Relaxed structures: GaAs0.125Sb0.875/In0.5Al0.5As on AlAs0.25Sb0.75(001)

Each layer is strained to the substrate's lattice, and an alloy is one quasirandom cell.

Bulk In0.5Al0.5As, strained in its (001) plane (In0.5Al0.5As), relaxed in r2SCAN+rVV10:
{"group": "C2", "cell": {"a": 12.08, "b": 12.08, "c": 11.363, "beta": 90.0}, "sites": [["Al", "4c", 0.1212, 0.6249, 0.8702], ["Al", "4c", 0.1214, 0.6251, 0.3798], ["Al", "4c", 0.1249, 0.8712, 0.6212], ["Al", "4c", 0.125, 0.3788, 0.6194], ["As", "2a", 0, 0.2498, 0], ["As", "2a", 0, 0.7367, 0], ["As", "2b", 0, 0.2624, 0.5], ["As", "2b", 0, 0.7499, 0.5], ["As", "4c", 0.0064, 0.9939, 0.7397], ["As", "4c", 0.0065, 0.5067, 0.7396], ["As", "4c", 0.2371, 0.7505, 0.7498], ["As", "4c", 0.2435, 0.4934, 0.4901], ["As", "4c", 0.2437, 0.5061, 0.9897], ["As", "4c", 0.25, 0.2501, 0.7295], ["In", "4c", 0.1249, 0.3793, 0.1295], ["In", "4c", 0.1249, 0.8707, 0.1301], ["In", "4c", 0.1293, 0.125, 0.3797], ["In", "4c", 0.1295, 0.125, 0.8703]]}

A superlattice of the two layers (12 Al, 28 As, 24 Ga, 12 In and 20 Sb atoms), relaxed in r2SCAN:
96
Lattice="8.5419 0 0 0 8.5419 0 0 0 35.2576" pbc="T T T"
Ga 0.078 0.014 0.841
Ga 4.28 4.288 0.759
Ga 8.536 4.263 0.765
Ga 4.202 8.53 0.816
As 2.157 0.006 2.259
Sb 6.393 0.019 2.301
Sb 6.394 4.248 2.305
Sb 2.149 4.277 2.276
Ga 2.143 6.511 3.695
Ga 2.221 2.048 3.75
Ga 6.407 6.407 3.784
Ga 6.307 2.128 3.871
Sb 0.018 2.119 5.268
As 4.241 2.115 5.264
Sb 0.023 6.424 5.272
Sb 4.254 6.424 5.273
Ga 4.266 0.098 6.735
Ga 4.25 4.171 6.709
Ga 0.002 0.004 6.811
Ga 0.014 4.268 6.793
Sb 2.149 0.017 8.31
Sb 6.392 0.018 8.305
Sb 2.151 4.254 8.311
Sb 6.388 4.254 8.31
Ga 2.15 6.408 9.833
Ga 2.133 2.134 9.857
Ga 6.413 2.117 9.877
Ga 6.392 6.426 9.859
Sb 0.019 2.118 11.408
Sb 4.257 2.109 11.391
Sb 0.02 6.425 11.413
Sb 4.252 6.434 11.4
Ga 0.003 4.253 12.931
Ga 4.267 4.267 12.869
Ga 0.104 0.021 13.014
Ga 4.178 0.006 12.989
Sb 6.37 4.246 14.428
Sb 2.171 4.25 14.431
As 2.161 0.03 14.46
Sb 6.393 0.016 14.451
Ga 2.163 6.497 15.839
Ga 6.385 6.396 15.927
Ga 2.245 2.058 15.968
Ga 6.283 2.134 16.02
Sb 8.537 2.188 17.405
Sb 0.025 6.347 17.371
Sb 4.25 6.43 17.444
As 4.265 2.109 17.488
Al 4.262 4.185 18.895
Al 4.282 0.082 18.959
Al 0.003 4.277 18.998
In 8.512 8.528 19.073
As 2.16 4.246 20.249
As 6.375 4.345 20.285
As 2.268 0.023 20.383
As 6.254 8.47 20.459
In 2.201 6.367 21.827
Al 6.345 6.363 21.785
In 2.181 2.175 21.881
In 6.365 2.183 21.859
As 8.425 6.399 23.147
As 8.538 2.136 23.329
As 4.398 6.283 23.318
As 4.279 2.245 23.462
Al 4.307 4.307 24.807
In 8.499 4.32 24.782
In 4.311 8.496 24.804
In 8.496 8.486 24.78
As 2.238 4.39 26.163
As 6.297 4.277 26.283
As 2.128 8.43 26.28
As 6.41 8.539 26.399
In 2.173 2.176 27.643
Al 6.376 2.172 27.649
Al 2.17 6.37 27.635
Al 6.376 6.373 27.643
As 8.54 6.28 28.89
As 8.431 2.254 29.008
As 4.278 6.399 29.016
As 4.392 2.14 29.133
In 8.504 8.501 30.343
Al 4.314 4.308 30.407
Al 8.5 4.308 30.385
Al 4.309 8.503 30.392
As 2.13 4.281 31.624
As 2.225 8.537 31.699
As 6.414 4.392 31.803
As 6.318 8.42 31.839
In 6.395 2.13 33.236
In 2.154 2.159 33.182
In 2.14 6.388 33.213
Al 6.401 6.411 33.285
As 0.027 2.12 34.731
As 4.341 6.411 34.691
As 8.472 6.425 34.705
As 4.251 2.133 34.759
